Relaxed surfaces of InGa2Sb3 (Cc)

Miller indices refer to the conventional cell with roughly a = 7.8 Å, b = 13.5 Å, c = 7.8 Å, beta = 109.4°. A slab's termination, or an adsorbate's site, needn't be the most stable one. Unless it was free, the lattice is the bulk crystal's, which may come from another functional.

A (010) slab (8 Ga, 4 In and 12 Sb atoms), relaxed in r2SCAN+rVV10:
24
Lattice="7.6293 0 0 -2.5244 7.2098 0 0 0 25.4244" pbc="T T F"
Sb -0.035 2.871 6.912
Sb 2.371 6.299 6.979
In 7.351 0.206 7.736
Ga 2.268 3.798 7.74
Ga -1.152 3.528 9.243
Sb 3.973 2.597 9.317
Ga 1.399 7.128 9.318
Sb -1.094 6.181 9.572
Sb 0.006 2.575 11.449
In 2.629 3.547 11.625
Sb 2.645 6.363 11.56
Ga -2.443 7.151 11.673
In -1.186 3.547 13.799
Ga 1.371 7.151 13.751
Sb -1.17 6.363 13.864
Sb 3.821 2.575 13.976
Sb 2.72 6.181 15.853
Sb 0.159 2.597 16.108
Ga -2.416 7.128 16.107
Ga 2.663 3.528 16.182
In 3.536 0.206 17.688
Ga 6.082 3.798 17.684
Sb -1.443 6.299 18.446
Sb 3.78 2.871 18.512

A (101) slab (20 Ga, 10 In and 30 Sb atoms), relaxed in r2SCAN+rVV10 with the first 12 atoms held:
60
Lattice="12.453 0 0 0 13.2507 0 0 0 23.368" pbc="T T F"
Sb 4.643 7.846 11.587
Sb 10.87 12.03 11.587
Ga 3.104 1.101 11.687
In 9.334 1.132 11.688
Sb 4.731 3.197 11.678
Sb 10.958 3.429 11.678
In 3.107 5.494 11.688
Ga 9.331 5.524 11.687
Ga 9.331 9.885 11.682
Ga 3.104 9.991 11.682
Sb 10.837 7.709 11.781
Sb 4.611 12.168 11.781
Sb 11.036 7.865 6.835
Sb 4.809 12.011 6.835
Sb 11.176 3.181 7.05
Sb 4.95 3.444 7.05
Sb 4.841 7.733 7.106
Sb 11.068 12.143 7.106
In 3.531 1.102 7.703
In 9.758 5.524 7.703
Ga 9.804 1.086 7.819
Ga 3.577 5.539 7.819
Ga 3.553 9.93 7.791
Ga 9.779 9.946 7.791
Sb 7.713 1.195 9.376
Ga 12.398 3.269 9.419
Ga 6.171 3.356 9.419
Sb 1.487 5.43 9.376
Ga 6.185 7.722 9.416
In 12.355 7.771 9.366
In 6.129 12.105 9.366
Ga 12.411 12.154 9.416
Sb 7.803 9.829 9.508
Sb 1.576 10.047 9.508
Sb 1.463 1.092 9.586
Sb 7.69 5.533 9.586
Sb 1.499 1.203 13.8
Sb 7.725 5.423 13.8
Sb 1.571 9.838 13.849
Sb 7.798 10.038 13.849
Ga 6.163 3.282 13.945
Ga 12.389 3.344 13.945
Sb 7.668 1.089 13.975
Sb 1.442 5.536 13.975
Ga 12.389 7.737 13.979
In 6.142 7.752 13.988
Ga 6.162 12.139 13.979
In 12.368 12.124 13.988
In 3.594 1.116 15.634
Ga 9.734 1.064 15.587
In 9.821 5.51 15.634
Ga 3.507 5.561 15.587
Ga 3.542 9.854 15.573
Ga 9.769 10.022 15.573
Sb 11.17 3.148 16.31
Sb 4.943 3.477 16.31
Sb 11.13 7.898 16.331
Sb 4.904 11.978 16.331
Sb 4.733 7.706 16.468
Sb 10.959 12.17 16.468

A (33-1) slab (20 Ga, 10 In and 30 Sb atoms), relaxed in r2SCAN+rVV10 with the first 12 atoms held:
60
Lattice="7.6475 0 0 -0.0377 21.6021 0 0 0 23.3691" pbc="T T F"
Sb 4.845 2.66 11.603
Sb 7.351 6.26 11.582
Ga 4.786 0.007 11.676
Ga 7.324 3.608 11.673
Ga 2.174 7.212 11.651
Sb 2.085 9.875 11.671
In 4.74 10.806 11.663
Sb 4.637 13.6 11.654
In 7.33 14.407 11.69
Ga 2.248 18.014 11.704
Sb 7.382 17.201 11.771
Sb 2.268 20.676 11.787
Sb 7.02 6.532 6.934
Sb 7.233 17.106 6.917
Sb 2.058 20.685 6.908
Sb 4.4 2.769 7.027
Sb 2.146 10.181 7.048
Sb 4.664 13.638 7.133
In 6.898 3.851 7.713
In 1.889 7.479 7.732
Ga 4.29 0.241 7.757
Ga 6.992 14.65 7.817
Ga 1.823 18.202 7.75
Ga 4.464 11.113 7.852
Ga 3.572 3.592 9.436
Ga 6.103 7.155 9.367
Sb 6.137 9.831 9.402
Ga 0.989 10.753 9.385
Sb 1.002 13.415 9.413
Ga 3.468 14.388 9.397
In 6.057 17.95 9.37
In 0.988 21.562 9.404
Sb 3.384 17.043 9.5
Sb 5.924 20.76 9.452
Sb 1.048 2.771 9.56
Sb 3.596 6.263 9.583
Sb 0.883 2.62 13.834
Sb 3.435 6.368 13.833
Sb 3.561 17.068 13.81
Sb 6.072 20.644 13.787
Ga 3.53 14.411 13.942
In 3.551 3.559 13.976
In 6.133 7.175 13.986
Sb 6.148 9.984 13.969
Ga 1.022 10.799 13.965
Sb 1.042 13.459 13.974
Ga 6.061 17.976 13.954
Ga 0.924 21.548 13.953
Ga 4.388 11.09 15.538
Ga 6.918 14.608 15.521
In 4.445 0.327 15.641
Ga 7.038 3.865 15.597
Ga 1.862 7.489 15.58
In 1.794 18.273 15.613
Sb 2.098 10.018 16.281
Sb 4.603 13.612 16.254
Sb 6.986 17.119 16.309
Sb 7.31 6.34 16.444
Sb 1.876 20.964 16.379
Sb 4.746 2.97 16.5

A (11-1) slab (8 Ga, 4 In and 12 Sb atoms), relaxed in r2SCAN+rVV10 with the first 8 atoms held:
24
Lattice="7.6475 0 0 -2.556 8.4562 0 0 0 24.2366" pbc="T T F"
Ga 4.747 6.062 10.905
Ga 6.118 1.862 10.951
Sb 2.277 5.214 11.343
Sb 3.605 1.204 11.431
Ga 2.249 2.999 12.805
In 0.997 7.234 12.821
Sb -0.23 2.153 13.24
Sb -1.696 6.527 13.21
Sb 1.883 3.058 7.271
Sb 0.752 7.062 7.396
Ga 5.252 0.23 7.836
In 4.597 2.839 7.79
In 2.186 0.754 8.919
Ga 1.105 4.943 8.948
Sb 4.668 8.335 9.567
Sb 6.221 4.217 9.652
Ga 5.054 8.421 14.744
In 6.135 4.211 14.774
Sb 3.365 3.391 15.24
Sb 2.495 7.734 15.226
Ga 3.143 0.865 16.069
Ga 1.767 5.37 16.103
Sb -1.427 8.103 17.153
Sb -0.559 5.324 17.254
